Relaxed structures: Fm-3m BaF2(110) on R-3m RbErS2(10-14)

4 cells of BaF2(110) on 3 of RbErS2(10-14), with [1-10] along [20-2-1]; the film is strained by +2.2% and −2.5% in the plane and +0.4% along its normal. The learned potential PET-MAD placed the film on the substrate, for up to three pairs of terminations. DFT then relaxed up to 6 Å on each side of the interface, with the rest of the substrate held and the rest of the film rigid, and the same atoms of each slab alone.

The interface (36 Ba, 21 Er, 72 F, 21 Rb and 42 S atoms), relaxed in r2SCAN+rVV10:
192
Lattice="0 8.9001 0 -11.9978 0 0 0 0 51.84" pbc="T T F"
S -9.996 0.622 6.801
S -5.997 0.622 6.801
S -1.998 0.622 6.801
Rb -11.992 6.866 6.752
Rb -7.993 6.866 6.752
Rb -3.993 6.866 6.752
Er -7.999 2.354 7.244
Er -3.999 2.354 7.244
Er 0 2.354 7.244
S -9.997 4.267 7.231
S -5.998 4.267 7.231
S -1.999 4.267 7.231
S -7.998 2.446 9.89
S -3.999 2.446 9.89
S 0.001 2.446 9.89
Er -9.999 4.362 9.995
Er -6 4.362 9.995
Er -2 4.362 9.995
Rb -9.996 8.732 9.984
Rb -5.997 8.732 9.984
Rb -1.997 8.732 9.984
S -7.999 6.201 10.206
S -3.999 6.201 10.206
S 0 6.201 10.206
S -9.998 4.314 12.782
S -5.999 4.314 12.782
S -2 4.314 12.782
Rb -7.999 1.712 13.011
Rb -3.999 1.712 13.011
Rb 0 1.712 13.011
Er -7.999 6.162 13.011
Er -3.999 6.162 13.011
Er 0 6.162 13.011
S -9.998 8.009 13.24
S -5.999 8.009 13.24
S -2 8.009 13.24
S -7.999 6.111 15.743
S -3.999 6.111 15.743
S 0 6.111 15.743
Rb -9.998 3.509 15.972
Rb -5.999 3.509 15.972
Rb -2 3.509 15.972
Er -9.998 7.959 15.972
Er -5.999 7.959 15.972
Er -2 7.959 15.972
S -7.999 0.907 16.201
S -3.999 0.907 16.201
S 0 0.907 16.201
S -9.998 7.908 18.704
S -5.999 7.908 18.704
S -2 7.908 18.704
Er -7.999 0.856 18.933
Er -3.999 0.856 18.933
Er 0 0.856 18.933
Rb -7.999 5.306 18.933
Rb -3.999 5.306 18.933
Rb 0 5.306 18.933
S -9.998 2.704 19.162
S -5.999 2.704 19.162
S -2 2.704 19.162
S -8.008 0.813 21.66
S -3.992 0.813 21.66
S -0.001 0.81 21.694
Rb -10.055 7.091 21.839
Rb -1.945 7.091 21.839
Er -6 2.638 21.88
Er -10.044 2.675 21.918
Er -1.957 2.675 21.918
Rb -6.001 7.112 21.883
S -7.986 4.495 22.085
S -4.015 4.495 22.084
S -0.002 4.465 22.239
S -9.977 2.652 24.691
S -6.001 2.652 24.668
S -2.026 2.652 24.69
Rb -7.923 0.051 24.772
Rb -4.079 0.051 24.77
Er -7.938 4.551 24.758
Er -4.066 4.551 24.756
S -10.008 6.314 24.879
S -1.996 6.314 24.88
Rb -0.004 0.042 25.148
S -6.001 6.363 25.167
Er -0.004 4.507 25.311
F -7.853 4.41 27.058
F -4.156 4.41 27.056
F -10.743 4.405 27.326
F -1.268 4.402 27.325
F -10.514 0.015 27.619
F -1.502 0.015 27.616
F -7.672 0.066 27.635
F -4.345 0.066 27.635
Ba -9.134 2.202 27.617
Ba -2.882 2.201 27.615
Ba -9.042 6.758 27.655
Ba -2.976 6.758 27.653
Ba -6.009 4.474 29.543
Ba -6.009 0.048 29.619
Ba -0.011 0.01 29.738
F -7.499 2.33 29.68
F -4.519 2.33 29.678
Ba -0.011 4.474 29.694
F -7.458 6.647 29.731
F -4.56 6.647 29.729
F -10.547 2.272 29.77
F -1.472 2.271 29.77
F -10.532 6.663 29.767
F -1.488 6.663 29.767
F -7.473 4.474 31.814
F -4.547 4.475 31.815
F -10.47 0.026 31.908
F -7.505 0.038 31.862
F -4.514 0.038 31.862
F -1.549 0.025 31.908
Ba -8.986 2.262 31.903
Ba -3.034 2.262 31.903
F -10.482 4.48 31.892
F -1.538 4.48 31.892
Ba -8.981 6.698 31.91
Ba -3.039 6.698 31.91
Ba -6.01 0.031 34.072
Ba -0.011 0.031 34.072
F -10.521 2.257 34.073
F -7.498 2.255 34.072
F -4.522 2.257 34.073
F -1.5 2.255 34.072
Ba -6.01 4.481 34.072
Ba -0.011 4.481 34.072
F -10.521 6.707 34.073
F -7.498 6.705 34.072
F -4.522 6.707 34.073
F -1.5 6.705 34.072
F -10.498 0.03 36.256
F -7.521 0.032 36.257
F -4.499 0.03 36.256
F -1.522 0.032 36.257
Ba -9.009 2.256 36.257
Ba -3.01 2.256 36.257
F -10.498 4.48 36.256
F -7.521 4.482 36.257
F -4.499 4.48 36.256
F -1.522 4.482 36.257
Ba -9.009 6.706 36.257
Ba -3.01 6.706 36.257
Ba -6.01 0.031 38.441
Ba -0.011 0.031 38.441
F -10.521 2.257 38.441
F -7.498 2.255 38.44
F -4.522 2.257 38.441
F -1.5 2.255 38.44
Ba -6.01 4.481 38.441
Ba -0.011 4.481 38.441
F -10.521 6.707 38.441
F -7.498 6.705 38.44
F -4.522 6.707 38.441
F -1.5 6.705 38.44
F -10.501 0.028 40.644
F -7.513 0.029 40.645
F -4.502 0.028 40.644
F -1.514 0.029 40.645
Ba -9.009 2.255 40.614
Ba -3.01 2.255 40.614
F -10.501 4.478 40.644
F -7.513 4.479 40.645
F -4.502 4.478 40.644
F -1.514 4.479 40.645
Ba -9.009 6.705 40.614
Ba -3.01 6.705 40.614
F -10.506 2.252 42.821
F -7.51 2.252 42.82
F -4.508 2.252 42.821
F -1.511 2.252 42.82
F -10.506 6.702 42.821
F -7.51 6.702 42.82
F -4.508 6.702 42.821
F -1.511 6.702 42.82
Ba -6.009 0.026 42.886
Ba -0.01 0.026 42.886
Ba -6.009 4.477 42.886
Ba -0.01 4.477 42.886
F -10.395 0.022 44.95
F -7.621 0.023 44.95
F -4.396 0.022 44.95
F -1.622 0.023 44.95
Ba -9.009 2.248 44.88
Ba -3.01 2.248 44.88
F -10.395 4.472 44.95
F -7.621 4.473 44.95
F -4.396 4.472 44.95
F -1.622 4.473 44.95
Ba -9.009 6.698 44.88
Ba -3.01 6.698 44.88

The strained slab of Fm-3m BaF2(110) alone (36 Ba and 72 F atoms), relaxed in r2SCAN+rVV10:
108
Lattice="0 8.9001 0 -11.9978 0 0 0 0 30.72" pbc="T T F"
F -10.416 0.052 6.678
F -7.614 0.052 6.677
F -4.417 0.051 6.678
F -1.615 0.052 6.678
Ba -9.015 2.277 6.734
Ba -3.016 2.276 6.734
F -10.416 4.502 6.678
F -7.614 4.502 6.677
F -4.417 4.501 6.678
F -1.615 4.501 6.678
Ba -9.015 6.726 6.734
Ba -3.016 6.726 6.734
Ba -6.016 0.053 8.742
Ba -0.017 0.053 8.743
Ba -6.016 4.503 8.743
Ba -0.017 4.503 8.744
F -10.513 2.278 8.802
F -7.517 2.277 8.802
F -4.514 2.277 8.802
F -1.518 2.278 8.802
F -10.513 6.728 8.802
F -7.517 6.728 8.802
F -4.514 6.728 8.802
F -1.518 6.728 8.802
F -10.507 0.055 10.983
F -7.523 0.054 10.982
F -4.508 0.054 10.983
F -1.524 0.054 10.982
Ba -9.016 2.279 11.007
Ba -3.017 2.279 11.007
F -10.507 4.504 10.983
F -7.523 4.504 10.982
F -4.508 4.504 10.982
F -1.524 4.504 10.982
Ba -9.015 6.729 11.007
Ba -3.017 6.73 11.007
Ba -6.016 0.056 13.178
Ba -0.017 0.056 13.178
F -10.527 2.282 13.178
F -7.505 2.28 13.178
F -4.528 2.282 13.178
F -1.506 2.28 13.178
Ba -6.016 4.506 13.178
Ba -0.017 4.506 13.178
F -10.527 6.732 13.178
F -7.505 6.73 13.178
F -4.528 6.732 13.178
F -1.506 6.73 13.178
F -10.504 0.055 15.362
F -7.528 0.057 15.363
F -4.505 0.055 15.362
F -1.529 0.057 15.363
Ba -9.015 2.281 15.362
Ba -3.017 2.281 15.362
F -10.504 4.505 15.362
F -7.528 4.507 15.363
F -4.505 4.505 15.362
F -1.529 4.507 15.363
Ba -9.015 6.731 15.362
Ba -3.017 6.731 15.362
Ba -6.016 0.056 17.546
Ba -0.017 0.056 17.546
F -10.527 2.282 17.547
F -7.505 2.28 17.546
F -4.528 2.282 17.547
F -1.506 2.28 17.546
Ba -6.016 4.506 17.546
Ba -0.017 4.506 17.546
F -10.527 6.732 17.547
F -7.505 6.73 17.546
F -4.528 6.732 17.547
F -1.506 6.73 17.546
F -10.508 0.053 19.75
F -4.509 0.053 19.75
Ba -9.015 2.28 19.719
Ba -3.016 2.28 19.719
F -10.508 4.503 19.75
F -4.509 4.503 19.75
Ba -9.015 6.73 19.719
Ba -3.016 6.73 19.719
F -7.52 0.054 19.751
F -1.521 0.054 19.751
F -7.52 4.504 19.751
F -1.521 4.504 19.751
F -10.513 2.277 21.927
F -7.517 2.277 21.926
F -4.514 2.277 21.927
F -1.518 2.277 21.926
F -10.513 6.727 21.927
F -7.517 6.727 21.926
F -4.514 6.727 21.927
F -1.518 6.727 21.926
Ba -6.016 0.051 21.992
Ba -0.017 0.051 21.992
Ba -6.016 4.502 21.992
Ba -0.017 4.502 21.992
Ba -9.015 2.273 23.986
Ba -3.016 2.273 23.986
Ba -9.015 6.723 23.986
Ba -3.016 6.723 23.986
F -10.401 0.047 24.055
F -7.628 0.048 24.055
F -4.402 0.047 24.055
F -1.629 0.048 24.055
F -10.401 4.497 24.055
F -7.628 4.498 24.055
F -4.402 4.497 24.055
F -1.629 4.498 24.055
